Relaxed crystal structures

Sc2InN (P63/mmc), relaxed in r2SCAN+rVV10:
{"group": "P6_3/mmc", "cell": {"a": 3.257, "c": 14.788}, "sites": [["Sc", "4f", "1/3", "2/3", 0.5811], ["In", "2c", "1/3", "2/3", 0.25], ["N", "2a", 0, 0, 0]]}

Ti2InN (P63/mmc), relaxed in r2SCAN+rVV10:
{"group": "P6_3/mmc", "cell": {"a": 3.057, "c": 14.002}, "sites": [["Ti", "4f", "1/3", "2/3", 0.5801], ["In", "2c", "1/3", "2/3", 0.25], ["N", "2a", 0, 0, 0]]}

Ca2InN (Cmcm), relaxed in r2SCAN+rVV10:
{"group": "Cmcm", "cell": {"a": 3.47, "b": 20.149, "c": 4.954}, "sites": [["Ca", "4c", 0, 0.7185, 0.25], ["Ca", "4c", 0, 0.8791, 0.25], ["In", "4c", 0, 0.5385, 0.25], ["N", "4c", 0, 0.3007, 0.25]]}

Ca2InN (Cmcm), relaxed in PBEsol:
{"group": "Cmcm", "cell": {"a": 3.445, "b": 20.124, "c": 4.928}, "sites": [["Ca", "4c", 0, 0.7183, 0.25], ["Ca", "4c", 0, 0.8786, 0.25], ["In", "4c", 0, 0.5396, 0.25], ["N", "4c", 0, 0.3006, 0.25]]}

CaInN (P4/nmm), relaxed in r2SCAN+rVV10:
{"group": "P4/nmm", "origin": 2, "cell": {"a": 3.637, "c": 8.171}, "sites": [["Ca", "2c", 0.25, 0.25, 0.6336], ["In", "2c", 0.25, 0.25, 0.0928], ["N", "2c", 0.25, 0.25, 0.3456]]}

InBN (Pca21), relaxed in r2SCAN+rVV10:
{"group": "Pca2_1", "cell": {"a": 4.958, "b": 9.608, "c": 4.311}, "sites": [["B", "4a", 0.1251, 0, 0], ["N", "4a", 0.1249, 0.0003, 0.333], ["In", "4a", 0, 0.3741, 0.3289]]}

MgInN (P-3m1), relaxed in r2SCAN+rVV10:
{"group": "P-3m1", "cell": {"a": 3.676, "c": 8.516}, "sites": [["Mg", "2d", "1/3", "2/3", 0.8905], ["N", "2d", "1/3", "2/3", 0.1437], ["In", "2d", "1/3", "2/3", 0.3887]]}

MgInN (P4/nmm), relaxed in r2SCAN+rVV10:
{"group": "P4/nmm", "origin": 2, "cell": {"a": 3.903, "c": 7.04}, "sites": [["Mg", "2b", 0.75, 0.25, 0.5], ["In", "2c", 0.25, 0.25, 0.0949], ["N", "2c", 0.25, 0.25, 0.3903]]}

BeInN (P4/nmm), relaxed in r2SCAN+rVV10:
{"group": "P4/nmm", "origin": 2, "cell": {"a": 3.188, "c": 7.8}, "sites": [["Be", "2b", 0.75, 0.25, 0.5], ["In", "2c", 0.25, 0.25, 0.1326], ["N", "2c", 0.25, 0.25, 0.4032]]}

Mg2In3N2 (I4/mmm), relaxed in r2SCAN+rVV10:
{"group": "I4/mmm", "cell": {"a": 3.836, "c": 18.577}, "sites": [["Mg", "4d", 0, 0.5, 0.25], ["In", "2a", 0, 0, 0], ["In", "4e", 0, 0, 0.4062], ["N", "4e", 0, 0, 0.2939]]}

ZnInN (P4/nmm), relaxed in r2SCAN+rVV10:
{"group": "P4/nmm", "origin": 2, "cell": {"a": 3.769, "c": 7.296}, "sites": [["Zn", "2b", 0.75, 0.25, 0.5], ["In", "2c", 0.25, 0.25, 0.0965], ["N", "2c", 0.25, 0.25, 0.3823]]}

Zr2InN (P63/mmc), relaxed in r2SCAN+rVV10:
{"group": "P6_3/mmc", "cell": {"a": 3.28, "c": 14.871}, "sites": [["Zr", "4f", "1/3", "2/3", 0.5842], ["In", "2c", "1/3", "2/3", 0.25], ["N", "2a", 0, 0, 0]]}
